Relaxed structures: In0.4375Ga0.5625As0.6875Sb0.3125/AlAs on In0.25Al0.75As(001)

Each layer is strained to the substrate's lattice, and an alloy is one quasirandom cell.

Bulk In0.4375Ga0.5625As0.6875Sb0.3125, strained in its (001) plane (11 As, 9 Ga, 7 In and 5 Sb atoms), relaxed in r2SCAN+rVV10:
32
Lattice="8.1614 0 0 0 8.1614 0 0 0 12.3773" pbc="T T T"
Ga 0.049 4.074 0.501
In 0.087 0.015 0.623
Ga 4.049 3.952 0.63
Ga 3.945 0.144 0.749
Sb 6.17 4.098 2.077
Sb 2.003 4.004 2.199
As 2.065 0.094 2.344
Sb 6.046 8.14 2.26
Ga 1.958 2.015 3.839
In 6.256 2.108 3.939
In 2.058 6.156 3.937
In 6.092 6.041 4.039
Sb 3.981 2.115 5.449
As 0.155 2.125 5.477
As 0.022 6.031 5.592
As 4.047 6.022 5.635
In 0.039 0.044 7.033
Ga 0.055 4.034 7.028
Ga 4.03 4.095 7.113
In 4.052 8.126 7.144
As 6.131 3.97 8.426
As 2.027 4.067 8.546
As 6.159 0.121 8.624
As 2.006 0.006 8.728
Ga 2.041 2.081 10.046
Ga 6.105 2.086 10.048
Ga 1.982 6.072 9.977
In 6.181 6.081 9.985
As 0.003 2.122 11.422
As 4.056 2.036 11.504
As 0.116 6.046 11.493
Sb 3.97 6.143 11.628

A superlattice of the two layers (24 Al, 39 As, 13 Ga, 11 In and 9 Sb atoms), relaxed in r2SCAN:
96
Lattice="8.1614 0 0 0 8.1614 0 0 0 35.2529" pbc="T T T"
Ga 0.02 4.101 0.556
Ga 4.047 4.072 0.62
In 0.078 8.138 0.739
Ga 3.966 0.02 0.78
Sb 6.141 4.124 2.116
Sb 2.008 4.049 2.206
Sb 6.029 8.111 2.336
As 2.095 0.05 2.384
Ga 1.986 2.022 3.816
In 6.232 2.116 3.953
In 2.056 6.147 3.999
In 6.094 6.028 4.106
As 0.163 2.126 5.452
Sb 3.972 2.12 5.472
As 0.024 6.032 5.638
As 4.046 6.02 5.683
In 0.042 0.063 7.043
Ga 0.059 4.02 7.03
Ga 4.028 4.09 7.138
In 4.05 8.134 7.168
As 6.137 3.963 8.426
As 2.022 4.062 8.549
As 6.163 0.124 8.636
As 2.003 0.009 8.745
Ga 2.039 2.09 10.049
Ga 6.109 2.093 10.049
Ga 1.98 6.064 9.978
In 6.183 6.073 9.983
As 0.005 2.138 11.416
As 4.057 2.054 11.49
As 0.116 6.031 11.489
Sb 3.969 6.129 11.624
Ga 0.052 4.071 12.894
In 0.095 0.017 12.955
Ga 4.047 3.946 13.025
Ga 3.941 0.154 13.077
Sb 6.173 4.09 14.47
Sb 2.001 3.982 14.6
Sb 6.046 8.154 14.556
As 2.068 0.115 14.66
Ga 1.956 1.974 16.229
In 2.064 6.197 16.245
In 6.269 2.066 16.291
In 6.097 6.094 16.356
Sb 4.004 2.045 17.817
As 0.139 2.018 17.875
As 0.033 6.133 17.894
As 4.049 6.122 17.941
Al 0.05 4.078 19.244
Al 0.028 8.156 19.273
Al 4.051 4.151 19.354
Al 4.078 8.095 19.351
As 6.156 4.079 20.644
As 2.021 4.096 20.724
As 2.031 8.144 20.714
As 6.152 8.16 20.674
Al 6.131 2.045 22.049
Al 2.04 2.036 22.075
Al 2.026 6.123 22.106
Al 6.149 6.113 22.054
As 4.092 2.041 23.439
As 4.099 6.118 23.439
As 8.159 2.041 23.45
As 8.154 6.12 23.477
Al 8.158 0.005 24.837
Al 4.087 4.079 24.827
Al 8.16 4.074 24.839
Al 4.088 8.16 24.825
As 2.042 0 26.209
As 6.122 0.002 26.214
As 2.043 4.078 26.21
As 6.121 4.077 26.214
Al 2.036 2.04 27.595
Al 6.122 2.039 27.592
Al 2.036 6.119 27.592
Al 6.122 6.12 27.589
As 4.083 2.037 28.961
As 8.155 2.044 28.985
As 4.082 6.123 28.962
As 8.155 6.115 28.98
Al 4.08 0.002 30.343
Al 4.084 4.078 30.332
Al 8.143 4.082 30.379
Al 8.151 8.158 30.358
As 2.042 0.003 31.718
As 2.059 4.076 31.711
As 6.106 8.159 31.742
As 6.084 4.083 31.763
Al 2.046 2.042 33.094
Al 6.09 2.027 33.135
Al 2.066 6.118 33.079
Al 6.075 6.135 33.146
As 0.006 2.086 34.439
As 0.021 6.074 34.399
As 4.045 2.004 34.533
As 4.032 6.161 34.555
